Relaxed structures from a DFT study of Cl on O's site in amorphous In-Ga-Zn oxide (In:Ga:Zn = 10:1:1)

They can include metastable forms and reference structures, such as a clean host or a free molecule. Learned potentials proposed many of the starting structures, and made any amorphous part.

A periodic cell (ClGa6In60O104Zn6, charge +1), relaxed in r2SCAN:
177
Lattice="13.3122 0 0 0 13.3122 0 0 0 13.3122" pbc="T T T"
O 5.142 6.326 0.003
In 12.052 8.829 0.176
In 2.231 2.818 0.392
Zn 7.079 6.013 0.504
O 2.88 0.757 0.626
O 9.984 8.163 0.656
In 10.038 3.668 0.845
O 9.084 5.554 0.795
In 7.524 12.561 0.812
O 6.462 4.12 0.884
In 8.02 8.855 0.922
O 1.18 11.706 0.905
O 6.267 0.959 1.047
O 5.846 9.251 0.977
O 11.013 1.734 1.088
O 3.691 4.147 1.079
In 2.764 6.135 1.149
Zn 12.964 1.973 1.214
O 3.357 8.137 1.222
Zn 5.02 11.001 1.174
In 12.372 12.17 1.218
Ga 7.315 2.511 1.391
In 1.956 9.752 1.384
O 11.839 4.68 1.558
O 8.27 10.758 1.557
O 12.478 7.414 1.709
O 11.991 10.256 1.783
In 10.659 6.547 1.902
O 0.155 0.366 2.158
O 7.154 7.277 2.215
O 3.441 11.096 2.194
O 1.273 2.853 2.284
O 8.863 2.907 2.502
In 5.088 7.988 2.517
In 2.224 12.927 2.518
In 5.302 4.341 2.71
O 8.141 13.291 2.763
In 9.979 1.118 2.944
O 1.512 5.887 2.855
O 4.246 6.166 3.011
O 11.072 12.633 3.036
O 6.353 2.528 3.11
O 5.933 11.724 3.066
In 13.182 4.162 3.196
O 1.455 9.112 3.371
In 5.938 0.515 3.527
In 0.159 7.534 3.47
O 3.847 0.588 3.595
In 8.017 11.281 3.553
O 9.706 6.374 3.71
Ga 7.89 6.486 3.688
In 11.353 10.493 3.743
O 11.847 2.408 3.868
In 2.55 2.378 4.118
O 6.942 4.972 4.136
O 9.428 9.77 4.123
In 12.731 0.368 4.206
O 3.949 3.875 4.211
Ga 2.822 5.372 4.159
In 4.302 10.939 4.192
O 4.873 8.952 4.331
O 12.539 5.854 4.411
O 1.425 0.696 4.463
In 7.838 2.938 4.602
O 2.344 11.566 4.56
O 1.324 4.024 4.791
O 12.303 8.873 4.795
O 12.761 11.617 4.912
O 9.38 1.355 4.968
In 0.981 10.089 5.209
O 7.447 7.371 5.259
In 10.715 5.669 5.413
O 6.613 1.105 5.503
O 7.669 11.485 5.551
O 9.472 4.001 5.671
O 2.655 6.328 5.714
In 8.755 8.851 5.842
In 2.821 13.155 5.846
In 11.137 2.432 5.915
In 4.119 7.993 6.026
O 3.261 1.835 6.199
In 0.598 5.426 6.181
O 4.636 11.771 6.172
O 12.335 0.756 6.269
In 6.711 5.646 6.288
In 8.619 13.277 6.369
O 6.931 3.547 6.536
O 2.548 9.316 6.509
O 10.155 7.355 6.599
O 11.948 4.366 6.668
In 5.268 2.238 6.807
O 0.283 7.35 6.873
In 11.946 8.562 6.929
O 5.023 6.424 7.007
O 10.251 11.932 6.99
In 12.356 12.069 7.021
O 0.064 10.169 7.208
In 6.464 10.862 7.208
O 9.841 1.69 7.598
Zn 2.272 2.849 7.587
Zn 3.419 5.419 7.609
O 5.059 9.265 7.583
O 8.117 9.551 7.646
In 8.831 3.551 7.666
O 2.128 12.418 7.705
In 3.539 10.852 7.822
O 1.242 4.452 7.89
O 4.131 3.676 7.998
O 7.999 5.543 8.037
O 7.56 12.565 8.053
In 1.467 8.448 8.191
In 9.756 6.525 8.621
In 9.55 10.805 8.604
O 5.119 1.237 8.663
O 11.089 9.393 8.655
In 12.504 4.541 8.805
O 2.835 6.831 8.817
O 11.796 6.588 8.883
O 12.631 12.819 9.03
O 10.243 4.343 9.104
O 5.214 11.612 9.127
Ga 6.203 13.2 9.147
In 11.104 1.061 9.177
O 2.221 1.907 9.292
O 2.884 9.662 9.404
O 12.549 2.534 9.458
Cl 7.364 2.77 9.518
In 4.491 8.118 9.453
In 1.434 13.225 9.486
O 6.403 7.298 9.608
In 6.838 5.347 9.919
In 4.169 2.696 9.978
O 10.2 12.472 10.042
O 0.617 8.088 10.145
O 9.473 7.653 10.348
In 11.781 8.167 10.329
O 8.31 10.556 10.346
O 5.026 4.661 10.558
O 0.323 4.825 10.647
In 7.571 8.656 10.647
O 7.09 0.034 10.78
O 9.966 1.905 10.816
Ga 9.838 3.772 10.834
In 1.813 6.301 10.76
In 0.877 2.712 10.852
O 1.004 11.404 10.869
In 12.178 11.684 10.888
Ga 8.572 12.244 10.969
O 5.582 9.323 11.089
O 8.457 5.005 11.216
In 4.765 11.229 11.197
O 3.261 7.7 11.307
In 1.793 9.462 11.343
O 3.656 13.01 11.327
O 0.843 0.684 11.357
O 11.654 9.823 11.613
Zn 7.349 1.786 11.698
O 2.902 3.245 11.715
O 5.452 2.271 11.851
O 11.723 6.942 12.182
O 10.884 4.24 12.263
In 9.594 6.592 12.253
O 7.67 7.638 12.544
In 1.9 12.593 12.482
In 10.346 0.927 12.599
In 4.858 4.298 12.597
O 3.355 10.345 12.557
O 11.874 12.82 12.637
In 4.632 8.323 12.746
O 8.975 12.678 12.693
In 12.806 5.109 12.758
In 4.744 0.626 12.919
O 1.492 5.811 12.869
O 0.238 3.027 12.978
O 5.758 11.999 13.013
O 0.806 9.012 13.139
O 8.503 2.26 13.17

A periodic cell (ClGa6In60O104Zn6, charge +1), relaxed in HSE06:
177
Lattice="13.3122 0 0 0 13.3122 0 0 0 13.3122" pbc="T T T"
In 12.046 8.835 0.179
In 2.23 2.832 0.389
Zn 7.081 6.01 0.502
O 2.872 0.783 0.619
O 9.978 8.166 0.671
In 10.043 3.663 0.842
O 9.097 5.55 0.777
In 7.532 12.562 0.806
O 6.449 4.115 0.888
In 8.014 8.844 0.939
O 1.196 11.72 0.893
O 6.284 0.956 1.026
O 5.832 9.218 0.991
O 11.011 1.732 1.083
O 3.672 4.176 1.052
In 2.726 6.134 1.148
Zn 12.961 1.984 1.223
O 3.345 8.115 1.227
Zn 5.049 10.985 1.212
In 12.389 12.182 1.223
Ga 7.32 2.509 1.387
In 1.97 9.758 1.374
O 11.837 4.682 1.563
O 8.205 10.743 1.579
O 12.45 7.438 1.725
O 11.956 10.283 1.767
In 10.653 6.54 1.89
O 0.176 0.364 2.162
O 7.154 7.262 2.224
O 3.438 11.097 2.197
O 1.256 2.871 2.277
O 8.867 2.9 2.493
In 5.077 7.967 2.517
In 2.234 12.936 2.504
In 5.293 4.328 2.704
O 8.155 13.29 2.737
O 1.506 5.911 2.86
In 9.975 1.124 2.951
O 4.25 6.151 3
O 11.089 12.658 3.034
O 6.356 2.524 3.092
O 5.917 11.751 3.094
In 13.177 4.175 3.199
O 1.415 9.139 3.357
In 5.91 0.531 3.538
In 0.147 7.547 3.464
O 3.824 0.614 3.557
In 8.013 11.313 3.561
Ga 7.893 6.447 3.681
O 9.71 6.352 3.699
In 11.36 10.499 3.733
O 11.844 2.405 3.874
In 2.527 2.377 4.126
O 6.935 4.951 4.145
In 12.735 0.369 4.2
O 3.919 3.867 4.171
Ga 2.818 5.377 4.151
O 9.434 9.826 4.168
In 4.292 10.938 4.196
O 4.843 8.947 4.318
O 12.543 5.863 4.417
O 1.42 0.698 4.483
In 7.81 2.923 4.618
O 2.35 11.575 4.571
O 1.316 4.037 4.779
O 12.298 8.877 4.792
O 12.754 11.616 4.901
O 9.357 1.352 4.976
In 0.983 10.105 5.205
O 7.482 7.339 5.255
In 10.717 5.646 5.403
O 6.559 1.164 5.48
O 7.644 11.589 5.53
O 9.465 3.991 5.677
O 2.655 6.328 5.707
In 8.796 8.796 5.827
In 11.129 2.427 5.908
In 2.809 13.156 5.859
In 4.12 8.011 6.033
O 12.309 0.743 6.249
O 3.266 1.826 6.201
In 0.599 5.43 6.175
O 4.625 11.763 6.172
In 6.73 5.643 6.299
In 8.656 13.274 6.399
O 2.544 9.316 6.516
O 6.935 3.556 6.564
O 10.187 7.329 6.6
O 11.943 4.356 6.656
In 5.262 2.249 6.824
O 0.281 7.341 6.906
In 11.967 8.565 6.911
O 5.036 6.434 6.961
O 10.251 11.932 7.029
In 12.34 12.071 7.009
O 0.051 10.186 7.181
In 6.475 10.886 7.168
O 9.856 1.688 7.605
Zn 2.275 2.847 7.602
Zn 3.44 5.435 7.595
O 5.071 9.287 7.582
O 8.135 9.59 7.568
In 8.837 3.546 7.67
O 2.156 12.424 7.724
In 3.554 10.854 7.838
O 1.222 4.445 7.869
O 4.12 3.68 7.999
O 8.016 5.547 8.047
O 7.524 12.579 8.034
In 1.488 8.432 8.193
In 9.78 6.503 8.632
O 11.089 9.348 8.635
In 9.568 10.763 8.607
O 5.149 1.27 8.685
In 12.515 4.523 8.794
O 2.852 6.835 8.82
O 11.799 6.549 8.928
O 12.627 12.815 9.023
O 10.248 4.32 9.101
In 11.117 1.063 9.185
O 5.189 11.627 9.164
Ga 6.192 13.198 9.158
O 2.232 1.898 9.302
O 12.569 2.528 9.45
O 2.879 9.651 9.397
Cl 7.404 2.773 9.54
In 4.49 8.129 9.47
In 1.412 13.23 9.474
O 6.392 7.295 9.625
In 6.864 5.355 9.929
In 4.175 2.707 9.984
O 10.214 12.449 10.044
O 0.624 8.095 10.142
O 9.464 7.648 10.334
In 11.79 8.153 10.327
O 8.316 10.54 10.324
O 5.078 4.63 10.564
O 0.341 4.821 10.637
In 7.564 8.65 10.656
O 7.108 0.023 10.774
O 10.014 1.895 10.828
In 0.89 2.714 10.848
Ga 9.851 3.761 10.836
In 1.798 6.315 10.763
O 0.999 11.41 10.879
In 12.179 11.683 10.902
Ga 8.583 12.229 10.957
O 5.581 9.317 11.099
O 8.488 5.019 11.207
In 4.764 11.218 11.228
O 0.837 0.689 11.336
O 3.253 7.692 11.304
In 1.787 9.468 11.347
O 3.652 12.98 11.381
O 11.671 9.81 11.599
Zn 7.324 1.771 11.711
O 2.901 3.259 11.708
O 5.43 2.255 11.865
In 9.593 6.608 12.248
O 11.71 6.939 12.187
O 10.896 4.22 12.269
O 7.695 7.661 12.546
In 1.877 12.624 12.476
In 10.339 0.914 12.609
In 4.86 4.302 12.594
O 3.367 10.289 12.556
O 11.868 12.81 12.646
In 12.8 5.096 12.735
In 4.614 8.316 12.748
O 8.973 12.666 12.686
In 4.738 0.618 12.94
O 1.459 5.835 12.869
O 0.254 3.029 12.97
O 5.754 11.994 13.037
O 0.796 9.041 13.145
O 8.507 2.261 13.162
O 5.168 6.328 13.275
